Relaxed crystal structures

PmNiGa3 (I4mm), relaxed in r2SCAN:
{"group": "I4mm", "cell": {"a": 4.197, "c": 10.159}, "sites": [["Pm", "2a", 0, 0, 0], ["Ni", "2a", 0, 0, 0.3589], ["Ga", "2a", 0, 0, 0.5866], ["Ga", "4b", 0, 0.5, 0.2521]]}

SrNiSn3 (I4mm), relaxed in PBEsol:
{"group": "I4mm", "cell": {"a": 4.712, "c": 10.79}, "sites": [["Sr", "2a", 0, 0, 0], ["Ni", "2a", 0, 0, 0.3397], ["Sn", "2a", 0, 0, 0.5683], ["Sn", "4b", 0, 0.5, 0.2497]]}

PmNiSi3 (I4mm), relaxed in r2SCAN:
{"group": "I4mm", "cell": {"a": 4.159, "c": 9.392}, "sites": [["Pm", "2a", 0, 0, 0], ["Ni", "2a", 0, 0, 0.3493], ["Si", "2a", 0, 0, 0.5924], ["Si", "4b", 0, 0.5, 0.2442]]}
